Relaxed structures from a DFT study of an adlayer of C2H5 on Al-terminated Al3Ti(110)

They can include metastable forms and reference structures, such as a clean host or a free molecule. Learned potentials proposed many of the starting structures, and made any amorphous part.

A slab (Al66C26H65Ti18), relaxed in rev-vdW-DF2 with the first 48 atoms held:
175
Lattice="10.842 0 0 -2.7105 12.9145 0 0 0 27.5" pbc="T T F"
Al 1.355 2.152 6
Al 4.066 2.152 6
Al 6.776 2.152 6
Al 9.487 2.152 6
Al -1.355 6.457 6
Al 1.355 6.457 6
Al 4.066 6.457 6
Al 6.776 6.457 6
Al -1.355 10.762 6
Al 1.355 10.762 6
Al 4.066 10.762 6
Al 6.776 10.762 6
Al 0 0 7.355
Ti 2.711 0 7.355
Al 5.421 0 7.355
Ti 8.132 0 7.355
Ti 0 4.305 7.355
Al 2.71 4.305 7.355
Ti 5.421 4.305 7.355
Al 8.132 4.305 7.355
Al 0 8.61 7.355
Ti 2.711 8.61 7.355
Al 5.421 8.61 7.355
Ti 8.131 8.61 7.355
Al 1.355 2.152 8.71
Al 4.066 2.152 8.71
Al 6.776 2.152 8.71
Al 9.487 2.152 8.71
Al -1.355 6.457 8.71
Al 1.355 6.457 8.71
Al 4.066 6.457 8.71
Al 6.776 6.457 8.71
Al -1.355 10.762 8.71
Al 1.355 10.762 8.71
Al 4.066 10.762 8.71
Al 6.776 10.762 8.71
Ti 0 0 10.066
Al 2.711 0 10.066
Ti 5.421 0 10.066
Al 8.132 0 10.066
Al 0 4.305 10.066
Ti 2.71 4.305 10.066
Al 5.421 4.305 10.066
Ti 8.132 4.305 10.066
Ti 0 8.61 10.066
Al 2.711 8.61 10.066
Ti 5.421 8.61 10.066
Al 8.131 8.61 10.066
Al 9.498 2.193 11.335
Al 1.359 10.707 11.333
Al 4.028 2.159 11.365
Al 6.787 2.216 11.415
Al 4.072 6.416 11.439
Al 1.35 6.46 11.39
Al 6.775 6.481 11.41
Al 9.461 6.455 11.425
Al -1.302 10.699 11.433
Al 6.786 10.77 11.425
Al 4.035 10.756 11.452
Al 1.347 2.131 11.694
Ti -0.015 4.395 12.656
Ti 2.725 8.574 12.735
Ti 8.183 8.691 12.729
Ti 0.042 12.775 12.73
Al 5.381 0.238 12.837
Ti 5.383 4.32 12.811
Al 5.438 8.604 12.832
Ti 8.137 0.012 12.876
Al 8.105 4.304 12.889
Al 2.675 4.377 12.854
Al 0.043 8.465 12.876
Al -2.64 12.618 12.921
Al 9.654 2.182 13.863
Al 1.54 10.734 13.902
H 5.704 10.792 13.925
Al 3.734 2.163 14.044
H 4.129 11.695 13.977
Al 6.664 2.189 14.202
Al 4.12 6.63 14.181
Al 6.9 6.832 14.157
Al 9.497 6.26 14.305
Al 1.412 6.381 14.256
Al -1.216 10.485 14.382
C 5.019 11.362 14.588
H 8.565 0.536 14.704
H 5.054 4.401 15.112
H 0.638 1.383 15.26
Al 7.152 9.322 15.3
C 5.7 12.461 15.314
Al 2.747 0.147 15.362
C -0.058 2.207 15.516
H 0.567 3.115 15.457
H 3.451 4.815 15.639
C 4.475 5.216 15.637
H 0.89 9.492 15.637
H 6.713 12.201 15.64
H 8.566 4.452 15.711
H -0.553 8.587 15.684
Al 3.605 10.234 15.667
H -0.558 4.654 15.911
H 8.148 2.723 16.019
C -0.163 9.572 15.981
H 4.685 2.613 16.112
C 7.061 2.632 16.144
C 9.32 5.159 16.077
H 2.996 12.736 16.139
C 3.761 2.019 16.183
H 6.722 3.679 16.16
H 7.157 6.333 16.204
H 5.115 12.854 16.156
C 1.117 6.661 16.256
H 0.039 6.849 16.338
C 6.967 7.42 16.262
H 1.566 7.652 16.328
H 2.365 3.647 16.506
H 3.664 7.752 16.544
H 1.612 11.718 16.553
C 2.716 11.795 16.649
H 4.14 1.133 16.733
H 9.056 7.433 16.836
H 6.006 7.511 16.776
C 10.201 2.028 16.915
H 8.39 9.032 16.936
H 5.466 10.733 16.856
H -1.237 11.587 16.906
H 0.866 0.281 16.954
H 9.625 1.099 17.015
C 2.74 2.761 17.027
C 3.542 8.738 17.021
C 6.415 10.215 17.032
C 4.963 5.262 17.092
C 8.142 7.966 17.091
H 2.447 8.842 17.13
C -0.914 12.624 17.056
H 1.87 2.145 17.246
H 9.528 2.844 17.177
H 6.052 5.238 17.191
C 6.834 2.036 17.533
H 1.019 4.87 17.522
H 2.607 5.652 17.512
C 1.531 5.841 17.471
C -0.076 9.647 17.506
H 4.595 4.387 17.647
C 9.133 5.316 17.592
H 4.609 6.153 17.627
H 6.123 9.304 17.56
H 7.289 1.045 17.654
H 0.129 2.014 17.705
H 7.433 12.065 17.688
H 5.773 1.938 17.798
H 0.681 10.369 17.831
H 8.103 5.578 17.874
H 0.226 8.664 17.911
H 3.156 3.089 17.995
H -1.043 6.06 18.049
H -1.007 9.926 18.014
H 9.353 4.369 18.111
C 7.168 11.067 18.058
C 3.045 11.866 18.15
H 7.959 7.884 18.174
H 7.295 2.683 18.301
H 4.131 11.864 18.335
H 1.272 6.382 18.402
H 8.098 10.599 18.411
H 5.011 8.077 18.538
C 4.079 8.659 18.466
C -0.397 12.789 18.488
H 2.638 12.768 18.635
H 2.623 0.904 18.716
H 2.633 10.998 18.685
H 0.463 12.145 18.703
H 4.287 9.636 18.918
H 6.536 11.212 18.953
H 3.352 8.144 19.118
H -1.183 12.526 19.219

A slab (Al66C28H70Ti18), relaxed in rev-vdW-DF2 with the first 48 atoms held:
182
Lattice="10.842 0 0 -2.7105 12.9145 0 0 0 27.5" pbc="T T F"
Al 1.355 2.152 6
Al 4.066 2.152 6
Al 6.776 2.152 6
Al 9.487 2.152 6
Al -1.355 6.457 6
Al 1.355 6.457 6
Al 4.066 6.457 6
Al 6.776 6.457 6
Al -1.355 10.762 6
Al 1.355 10.762 6
Al 4.066 10.762 6
Al 6.776 10.762 6
Al 0 0 7.355
Ti 2.711 0 7.355
Al 5.421 0 7.355
Ti 8.132 0 7.355
Ti 0 4.305 7.355
Al 2.71 4.305 7.355
Ti 5.421 4.305 7.355
Al 8.132 4.305 7.355
Al 0 8.61 7.355
Ti 2.711 8.61 7.355
Al 5.421 8.61 7.355
Ti 8.131 8.61 7.355
Al 1.355 2.152 8.71
Al 4.066 2.152 8.71
Al 6.776 2.152 8.71
Al 9.487 2.152 8.71
Al -1.355 6.457 8.71
Al 1.355 6.457 8.71
Al 4.066 6.457 8.71
Al 6.776 6.457 8.71
Al -1.355 10.762 8.71
Al 1.355 10.762 8.71
Al 4.066 10.762 8.71
Al 6.776 10.762 8.71
Ti 0 0 10.066
Al 2.711 0 10.066
Ti 5.421 0 10.066
Al 8.132 0 10.066
Al 0 4.305 10.066
Ti 2.71 4.305 10.066
Al 5.421 4.305 10.066
Ti 8.132 4.305 10.066
Ti 0 8.61 10.066
Al 2.711 8.61 10.066
Ti 5.421 8.61 10.066
Al 8.131 8.61 10.066
Al 4.066 2.132 11.407
Al 1.328 2.154 11.387
Al 6.76 2.173 11.421
Al 9.448 2.172 11.383
Al 4.04 6.423 11.438
Al 6.803 6.415 11.424
Al -1.33 6.454 11.379
Al -1.394 10.787 11.384
Al 1.359 10.769 11.423
Al 4.084 10.773 11.404
Al 1.334 6.449 11.529
Al 6.761 10.767 11.592
Ti 8.09 0.048 12.675
Ti 5.417 4.3 12.744
Ti 8.097 8.6 12.668
Ti -0.01 12.903 12.687
Al 10.816 0.102 12.762
Al 2.714 4.153 12.82
Ti -0.031 4.279 12.76
Ti 2.665 8.58 12.778
Al 5.375 8.476 12.905
Al -0.024 8.758 12.915
Al 5.409 0.002 12.958
Al 8.12 4.289 12.961
Al -1.356 6.618 13.969
Al 4.033 10.673 14.025
Al -1.498 10.841 14.043
Al 9.478 2.121 14.127
Al 1.353 1.982 14.152
Al 6.772 2.09 14.239
Al 4.059 2.19 14.2
Al 3.968 6.439 14.17
Al 6.791 6.532 14.28
Al 1.339 10.833 14.307
Al 1.443 7.167 15.021
H 1.585 4.571 15.177
H -0.12 4.939 15.218
H 6.275 10.862 15.225
H 7.672 12.178 15.292
H 4.786 4.581 15.597
C 0.877 5.294 15.594
C 5.261 10.789 15.644
H 7.975 8.581 15.724
C -2.241 11.747 15.704
H -1.554 12.609 15.737
C -1.066 7.317 15.834
H 3.11 4.731 15.943
C 4.027 5.323 15.905
H 8.073 5.183 15.967
H 5.534 8.649 16.019
H -1.333 9.431 15.963
H 3.219 0.93 16.086
H 4.94 0.957 16.112
C 4.065 1.617 16.144
C 9.424 1.71 16.101
C 1.343 2.265 16.148
H 8.559 1.048 16.191
H 10.277 1.035 16.17
C 6.734 2.545 16.217
H 0.488 2.932 16.177
H 2.194 2.951 16.171
H 5.854 3.193 16.233
H 7.567 3.248 16.242
H 6.387 5.066 16.224
C 7.189 5.804 16.187
C 8.961 8.518 16.225
H 5.081 11.728 16.193
H -0.073 7.522 16.252
H 2.229 9.161 16.266
C 1.07 11.168 16.323
H 0.427 12.058 16.34
H 9.482 6.42 16.387
C 5.222 9.573 16.549
C 2.011 8.182 16.713
H 0.447 10.361 16.736
H 9.526 3.817 16.782
H 4.184 9.255 16.846
H 3.033 12.055 16.817
H 2.985 7.713 16.916
C 0.887 5.202 17.133
C 8.34 11.264 17.125
C 9.474 2.797 17.194
H 7.701 10.375 17.156
C 4.35 5.849 17.304
H 4.912 6.79 17.301
H 8.791 8.561 17.312
C 2.234 11.46 17.279
C 1.338 1.417 17.424
H 5.959 9.59 17.406
H 2.095 0.623 17.462
C 6.755 1.698 17.498
C 4.013 2.38 17.478
H 0.972 4.178 17.514
H 1.738 5.756 17.538
H 0.379 0.928 17.6
H 5.914 1.012 17.592
H 7.654 1.09 17.599
H 3.156 3.052 17.569
H -0.014 5.638 17.585
C 7.351 6.386 17.605
H 2.664 10.464 17.588
H 4.882 3.008 17.664
H -1.572 11.014 17.658
H 7.833 12.046 17.712
H 6.825 7.339 17.77
H -0.506 2.685 17.859
H 8.61 2.784 17.861
H 4.944 5.126 17.883
H 3.437 6.021 17.887
H 8.402 6.561 17.871
H 0.154 8.524 17.878
C 1.227 8.33 18.026
H 1.919 11.969 18.207
H 3.95 1.677 18.329
H 1.523 2.053 18.309
H 5.752 12.334 18.333
H 6.712 2.342 18.396
H 6.963 5.677 18.354
H 1.29 7.422 18.643
Al 4.419 10.176 18.613
H 1.589 9.156 18.666
H 3.621 7.799 19.236
C 5.284 11.825 19.188
H 4.54 12.533 19.59
C 4.117 8.624 19.762
H 7.118 10.805 19.871
H 5.141 8.261 19.985
C 6.348 11.493 20.255
H 6.872 12.405 20.581
H 2.341 9.248 20.89
C 3.386 8.957 21.074
H 5.91 11.03 21.151
H 3.864 9.783 21.623
H 3.366 8.089 21.751

A slab (Al66C28H70Ti18), relaxed in rev-vdW-DF2 with the first 48 atoms held:
182
Lattice="10.842 0 0 -2.7105 12.9145 0 0 0 27.5" pbc="T T F"
Al 1.355 2.152 6
Al 4.066 2.152 6
Al 6.776 2.152 6
Al 9.487 2.152 6
Al -1.355 6.457 6
Al 1.355 6.457 6
Al 4.066 6.457 6
Al 6.776 6.457 6
Al -1.355 10.762 6
Al 1.355 10.762 6
Al 4.066 10.762 6
Al 6.776 10.762 6
Al 0 0 7.355
Ti 2.711 0 7.355
Al 5.421 0 7.355
Ti 8.132 0 7.355
Ti 0 4.305 7.355
Al 2.71 4.305 7.355
Ti 5.421 4.305 7.355
Al 8.132 4.305 7.355
Al 0 8.61 7.355
Ti 2.711 8.61 7.355
Al 5.421 8.61 7.355
Ti 8.131 8.61 7.355
Al 1.355 2.152 8.71
Al 4.066 2.152 8.71
Al 6.776 2.152 8.71
Al 9.487 2.152 8.71
Al -1.355 6.457 8.71
Al 1.355 6.457 8.71
Al 4.066 6.457 8.71
Al 6.776 6.457 8.71
Al -1.355 10.762 8.71
Al 1.355 10.762 8.71
Al 4.066 10.762 8.71
Al 6.776 10.762 8.71
Ti 0 0 10.066
Al 2.711 0 10.066
Ti 5.421 0 10.066
Al 8.132 0 10.066
Al 0 4.305 10.066
Ti 2.71 4.305 10.066
Al 5.421 4.305 10.066
Ti 8.132 4.305 10.066
Ti 0 8.61 10.066
Al 2.711 8.61 10.066
Ti 5.421 8.61 10.066
Al 8.131 8.61 10.066
Al 1.321 10.761 11.29
Al 1.376 2.134 11.447
Al 9.524 2.147 11.415
Al 6.823 2.173 11.396
Al 4.029 6.438 11.43
Al 1.319 6.466 11.437
Al 6.769 6.451 11.408
Al 9.463 6.47 11.421
Al 6.747 10.757 11.381
Al 4.084 2.153 11.477
Al -1.396 10.803 11.485
Al 4.06 10.758 11.504
Ti 5.428 4.278 12.629
Al 5.573 0.105 12.734
Ti 2.821 0.005 12.771
Ti 8.214 0.03 12.757
Ti -0.026 4.334 12.77
Al 2.668 4.255 12.805
Ti 8.024 8.639 12.761
Al -0.116 8.778 12.838
Al 8.145 4.243 12.854
Al 5.321 8.487 12.875
Ti 2.64 8.586 12.889
Al 0.083 0.044 12.98
Al 1.514 10.934 13.8
Al 6.738 10.752 13.959
Al 6.773 6.202 14.135
Al 6.712 2.169 14.198
Al 9.511 2.258 14.205
Al 1.316 6.387 14.169
Al 9.395 6.672 14.165
Al 1.386 2.168 14.331
Al 4.158 6.253 14.271
Al -1.231 10.979 14.424
H 3.624 0.743 14.479
Al 4.242 3.208 14.686
H 8.048 8.387 14.687
Al 4.065 10.285 14.722
H 8.273 0.093 14.78
H 2.714 8.689 14.886
C 0.764 12.642 14.978
C 7.409 9.213 15.143
C 1.861 8.039 15.218
C 5.446 11.948 15.181
H 5.532 0.052 15.526
H 1.906 4.426 15.484
H 0.172 4.497 15.481
H -0.16 8.815 15.549
H 6.45 4.505 15.582
H 8.157 4.694 15.622
H 5.438 8.34 15.555
H 4.417 12.037 15.579
H -0.137 12.76 15.582
C 1.076 5.096 15.721
H 8.165 9.633 15.801
C 7.226 5.217 15.895
H 2.406 7.422 15.944
C 0.858 8.897 15.947
H 1.1 9.969 15.866
C 1.933 12.474 15.949
C 6.415 8.489 16.032
H 7.361 12.202 16.119
C 9.518 1.867 16.215
C -1.184 6.833 16.177
H -0.103 6.912 16.194
H 2.206 11.438 16.166
H 8.666 1.213 16.332
H 10.376 1.201 16.286
C 6.81 2.301 16.261
H 7.737 2.859 16.252
C 4.121 5.906 16.317
H 6.783 7.488 16.276
H 3.256 1.678 16.417
H 4.938 1.747 16.408
C 1.368 2.317 16.412
H 3.325 5.154 16.356
H 5.036 5.305 16.355
C 6.372 11.84 16.399
C 4.073 2.379 16.492
H 0.467 2.905 16.461
H 6.096 3.082 16.505
H 9.488 5.788 16.46
C -1.37 11.234 16.518
H -1.625 12.306 16.463
H 2.128 3.073 16.557
H 3.979 8.779 16.749
C 3.726 9.84 16.726
H 6.468 10.813 16.747
H 2.637 9.823 16.814
H 4.425 0.015 16.922
H 8.539 10.784 16.87
H 9.76 3.918 17.032
H 0.827 8.664 17.021
H 6.256 9.009 16.986
H 6.875 0.239 17.106
H -1.514 8.793 17.099
C 1.109 5.433 17.225
H 6.032 12.443 17.248
C 9.181 7.734 17.314
C 6.804 1.285 17.416
C 9.525 2.899 17.364
C 7.165 5.378 17.416
H 1.345 6.483 17.445
C 1.418 1.414 17.649
C 4.07 6.674 17.646
H 8.136 7.609 17.596
H 0.61 11.405 17.557
H 2.292 0.752 17.692
H 1.866 4.83 17.745
H 0.156 5.224 17.726
C -0.414 11.06 17.713
H 0.532 0.774 17.775
H 6.543 6.209 17.768
H 3.155 7.262 17.792
H 4.913 7.364 17.776
C 4.094 3.025 17.873
H 8.557 2.98 17.869
H 6.749 4.465 17.873
H 8.158 5.504 17.861
H 5.89 1.356 18.021
H 4.987 3.643 18.039
H -0.354 10.017 18.042
H 7.631 1.454 18.123
H 3.231 3.675 18.066
C 4.19 10.452 18.057
H 3.983 11.529 18.138
H 10.247 2.641 18.152
H -1.068 7.513 18.225
H 5.257 10.31 18.273
H 4.116 5.957 18.486
H 1.476 2.046 18.554
H -0.811 11.628 18.572
H 4.08 2.255 18.666
H 3.642 9.97 18.886

A slab (Al66C28H70Ti18), relaxed in rev-vdW-DF2 with the first 48 atoms held:
182
Lattice="10.842 0 0 -2.7105 12.9145 0 0 0 27.5" pbc="T T F"
Al 1.355 2.152 6
Al 4.066 2.152 6
Al 6.776 2.152 6
Al 9.487 2.152 6
Al -1.355 6.457 6
Al 1.355 6.457 6
Al 4.066 6.457 6
Al 6.776 6.457 6
Al -1.355 10.762 6
Al 1.355 10.762 6
Al 4.066 10.762 6
Al 6.776 10.762 6
Al 0 0 7.355
Ti 2.711 0 7.355
Al 5.421 0 7.355
Ti 8.132 0 7.355
Ti 0 4.305 7.355
Al 2.71 4.305 7.355
Ti 5.421 4.305 7.355
Al 8.132 4.305 7.355
Al 0 8.61 7.355
Ti 2.711 8.61 7.355
Al 5.421 8.61 7.355
Ti 8.131 8.61 7.355
Al 1.355 2.152 8.71
Al 4.066 2.152 8.71
Al 6.776 2.152 8.71
Al 9.487 2.152 8.71
Al -1.355 6.457 8.71
Al 1.355 6.457 8.71
Al 4.066 6.457 8.71
Al 6.776 6.457 8.71
Al -1.355 10.762 8.71
Al 1.355 10.762 8.71
Al 4.066 10.762 8.71
Al 6.776 10.762 8.71
Ti 0 0 10.066
Al 2.711 0 10.066
Ti 5.421 0 10.066
Al 8.132 0 10.066
Al 0 4.305 10.066
Ti 2.71 4.305 10.066
Al 5.421 4.305 10.066
Ti 8.132 4.305 10.066
Ti 0 8.61 10.066
Al 2.711 8.61 10.066
Ti 5.421 8.61 10.066
Al 8.131 8.61 10.066
Al 4.051 10.759 11.279
Al 1.366 2.15 11.423
Al 9.467 2.129 11.383
Al -1.393 10.765 11.373
Al 1.351 10.768 11.435
Al 4.099 2.136 11.454
Al 6.778 2.148 11.537
Al 4.041 6.445 11.507
Al 1.349 6.469 11.462
Al 6.795 6.459 11.468
Al 6.723 10.769 11.495
Al -1.356 6.466 11.579
Al 0.061 0.099 12.74
Ti 5.424 4.326 12.737
Ti -0.004 12.898 12.719
Ti 8.133 0.017 12.805
Ti 0.007 4.277 12.799
Al 8.131 4.338 12.805
Al 5.383 8.426 12.844
Ti 2.685 8.645 12.763
Ti 8.093 8.692 12.76
Al 2.682 12.839 12.8
Al 2.685 4.19 12.913
Al 0.017 8.685 12.863
H 7.141 9.94 13.812
Al 4.154 10.672 13.811
Al 9.447 2.266 14.02
Al -1.315 10.937 14.028
Al 1.47 6.373 14.085
Al 4.177 2.086 14.242
Al 1.341 2.081 14.275
Al 6.828 6.518 14.314
Al 1.397 10.796 14.307
H 7.393 0.572 14.627
H -0.887 5.128 14.552
H 6.305 12.655 14.581
C 7.916 9.877 14.674
H 2.955 8.516 14.815
H 8.251 8.8 14.8
Al 6.566 3.589 14.913
Al 4.204 5.19 14.891
C 8.477 0.679 14.957
C -0.144 5.742 15.139
C 2.81 7.455 15.212
H -0.752 6.662 15.275
H 3.885 7.207 15.376
H 6.19 10.853 15.499
H 5.019 0.268 15.655
C 6.999 10.177 15.837
C 4.873 1.299 16.016
H -2.585 12.631 16.104
H 5.902 1.669 16.165
H -1.015 9.116 16.22
H 6.486 9.251 16.168
C 1.016 1.7 16.262
C 1.568 10.858 16.336
H -0.846 12.598 16.337
H 1.025 4.383 16.402
H 1.1 7.989 16.437
C 8.435 0.507 16.478
H 8.46 3.052 16.519
C 0.124 5.009 16.458
C 0.95 0.222 16.631
H 0.084 2.205 16.567
C 2.125 7.626 16.573
H 3.648 10.147 16.595
C 7.495 3.559 16.684
H -0.705 4.337 16.727
H 7.766 4.628 16.722
H 1.007 9.969 16.66
H 7.492 10.642 16.694
H 0.976 11.715 16.689
H 5.631 12.359 16.748
H 1.813 2.209 16.829
C 3.942 4.833 16.838
H 7.565 1.014 16.9
Al 8.125 7.205 16.916
H 3.412 11.874 16.936
H 9.325 0.903 16.982
H 4.418 3.846 16.956
C 2.936 10.886 17.008
H 2.883 4.662 17.089
H 2.068 6.674 17.109
H 2.651 8.341 17.224
C -1.345 8.659 17.169
H 0.258 5.707 17.297
H 3.231 0.732 17.351
C 4.197 1.243 17.39
H -0.512 7.992 17.472
H 5.634 6.001 17.568
H 0.8 0.053 17.714
H 4.02 2.233 17.831
C 4.581 5.811 17.825
H 4.081 6.786 17.832
C 6.929 3.141 18.045
H 4.824 0.686 18.109
H 6.598 2.096 18.076
H 5.204 8.729 18.052
H 2.836 10.646 18.096
H -0.602 10.426 18.236
H 8.479 10.365 18.166
H 6.065 3.748 18.338
C -1.466 9.74 18.26
H 8.834 5.243 18.365
H 6.927 8.736 18.498
C 8.197 6.11 18.61
H 6.003 11.105 18.604
H 7.69 3.255 18.835
H 4.56 5.436 18.864
H 7.218 5.681 18.858
C 5.905 8.94 18.875
H 1.151 9.194 19.289
H -1.499 9.301 19.264
C 5.753 10.373 19.394
H -1.033 7.151 19.688
H 5.708 8.191 19.658
H 6.598 0.395 19.939
C 8.786 6.783 19.858
Al 3.93 10.733 20.081
H 8.182 7.635 20.204
H 3.287 8.243 20.227
H 6.488 10.565 20.199
H 2.275 12.697 20.301
C 1.353 9.227 20.371
C 3.344 12.564 20.546
H 8.839 6.067 20.697
C 2.861 9.168 20.656
H 0.894 10.155 20.749
H 0.802 8.386 20.825
H 3.025 9.073 21.749
C 3.562 12.862 22.045
H 5.944 0.962 22.321
H 4.624 12.784 22.329
H 3.005 12.16 22.686

A slab (Al66C28H70Ti18), relaxed in rev-vdW-DF2 with the first 48 atoms held:
182
Lattice="10.842 0 0 -2.7105 12.9145 0 0 0 27.5" pbc="T T F"
Al 1.355 2.152 6
Al 4.066 2.152 6
Al 6.776 2.152 6
Al 9.487 2.152 6
Al -1.355 6.457 6
Al 1.355 6.457 6
Al 4.066 6.457 6
Al 6.776 6.457 6
Al -1.355 10.762 6
Al 1.355 10.762 6
Al 4.066 10.762 6
Al 6.776 10.762 6
Al 0 0 7.355
Ti 2.711 0 7.355
Al 5.421 0 7.355
Ti 8.132 0 7.355
Ti 0 4.305 7.355
Al 2.71 4.305 7.355
Ti 5.421 4.305 7.355
Al 8.132 4.305 7.355
Al 0 8.61 7.355
Ti 2.711 8.61 7.355
Al 5.421 8.61 7.355
Ti 8.131 8.61 7.355
Al 1.355 2.152 8.71
Al 4.066 2.152 8.71
Al 6.776 2.152 8.71
Al 9.487 2.152 8.71
Al -1.355 6.457 8.71
Al 1.355 6.457 8.71
Al 4.066 6.457 8.71
Al 6.776 6.457 8.71
Al -1.355 10.762 8.71
Al 1.355 10.762 8.71
Al 4.066 10.762 8.71
Al 6.776 10.762 8.71
Ti 0 0 10.066
Al 2.711 0 10.066
Ti 5.421 0 10.066
Al 8.132 0 10.066
Al 0 4.305 10.066
Ti 2.71 4.305 10.066
Al 5.421 4.305 10.066
Ti 8.132 4.305 10.066
Ti 0 8.61 10.066
Al 2.711 8.61 10.066
Ti 5.421 8.61 10.066
Al 8.131 8.61 10.066
Al 1.325 10.761 11.294
Al 1.376 2.131 11.439
Al 9.525 2.147 11.422
Al 6.825 2.172 11.4
Al 4.029 6.437 11.427
Al 1.319 6.466 11.437
Al 6.769 6.452 11.405
Al 9.465 6.468 11.423
Al 6.743 10.757 11.382
Al 4.085 2.151 11.483
Al -1.396 10.797 11.477
Al 4.062 10.757 11.51
Ti 5.433 4.278 12.624
Al 5.573 0.096 12.741
Ti 8.207 0.038 12.758
Ti -0.022 4.337 12.779
Al 2.671 4.258 12.785
Ti 8.018 8.645 12.774
Al -0.116 8.758 12.829
Ti 0.112 12.904 12.765
Al 8.144 4.248 12.861
Al 5.312 8.482 12.878
Ti 2.64 8.584 12.898
Al 0.075 0.018 12.974
Al 1.498 10.918 13.809
Al 6.703 10.752 13.961
Al 6.762 6.222 14.123
Al 6.723 2.15 14.225
Al 9.517 2.294 14.234
Al 1.306 6.386 14.159
Al 9.382 6.669 14.16
Al 1.407 2.109 14.26
Al 4.148 6.236 14.267
Al -1.25 10.906 14.39
H 3.659 0.727 14.466
Al 4.236 3.197 14.658
H 8.006 8.39 14.719
H 8.262 0.067 14.794
Al 4.031 10.3 14.758
H 2.737 8.645 14.92
C 0.794 12.629 14.966
C 1.865 8.012 15.233
C 7.341 9.204 15.156
C 5.416 11.94 15.228
H 0.106 4.435 15.404
H 1.845 4.378 15.422
H -0.158 8.789 15.538
H -0.127 12.736 15.539
H 5.547 0.063 15.603
H 6.419 4.549 15.567
H 8.125 4.72 15.626
H 5.361 8.338 15.56
C 1.008 5.038 15.658
H 4.411 12.073 15.668
H 8.071 9.654 15.822
C 7.198 5.253 15.891
C 0.855 8.873 15.947
H 1.098 9.945 15.861
H 2.388 7.381 15.962
C 6.34 8.482 16.038
C 1.933 12.469 15.973
H 7.386 12.11 16.071
H 10.327 1.111 16.228
H 8.617 1.217 16.222
C 9.508 1.833 16.23
C -1.201 6.821 16.168
H -0.12 6.896 16.202
H 2.206 11.433 16.188
C 1.366 2.249 16.32
C 6.808 2.352 16.296
H 0.441 2.805 16.321
H 7.735 2.915 16.27
H 3.255 5.125 16.332
C 4.065 5.864 16.305
H 6.699 7.479 16.281
H 3.265 1.66 16.371
H 4.947 1.758 16.368
H 4.968 5.247 16.361
H 9.459 5.778 16.45
C 6.39 11.816 16.404
H -1.596 12.268 16.413
C 4.069 2.372 16.459
H 2.1 3.029 16.473
H 6.075 3.14 16.45
C -1.356 11.195 16.484
H 2.599 9.782 16.849
C 3.682 9.881 16.77
H 6.441 10.797 16.787
H 8.548 10.765 16.849
H 4.022 8.853 16.886
H 1.66 12.908 16.94
H 0.812 8.645 17.023
H 6.182 9.005 16.992
H -1.523 8.789 17.063
C 1.021 5.33 17.173
H 6.131 12.464 17.249
C 9.149 7.735 17.286
C 7.125 5.404 17.412
H 1.302 6.361 17.43
H 8.095 7.63 17.54
H 0.628 11.321 17.53
H 7.542 0.711 17.603
C 1.414 1.369 17.574
C 6.78 1.495 17.567
C 9.519 2.61 17.561
H 8.734 3.372 17.631
H 0.048 5.151 17.642
C 4 6.635 17.632
H 0.551 0.701 17.693
H 2.312 0.743 17.651
H 1.74 4.675 17.686
C -0.41 11.024 17.689
H 5.821 1 17.75
C 4.067 3.004 17.845
H -0.385 3.126 17.775
H 6.503 6.233 17.768
H 3.09 7.237 17.76
H 4.849 7.314 17.775
H 6.702 4.49 17.861
H 8.115 5.529 17.866
H 3.934 11.746 17.944
H 3.172 3.606 18.048
H 4.928 3.665 18.014
C 4.088 10.661 18.031
H -0.395 9.991 18.052
H -1.128 7.513 18.214
H 5.135 10.505 18.327
H 9.358 1.917 18.405
H 1.421 2.016 18.469
H 6.957 2.134 18.45
H 4.02 5.92 18.473
H -0.789 11.636 18.527
H 4.103 2.224 18.628
H 3.474 10.329 18.887
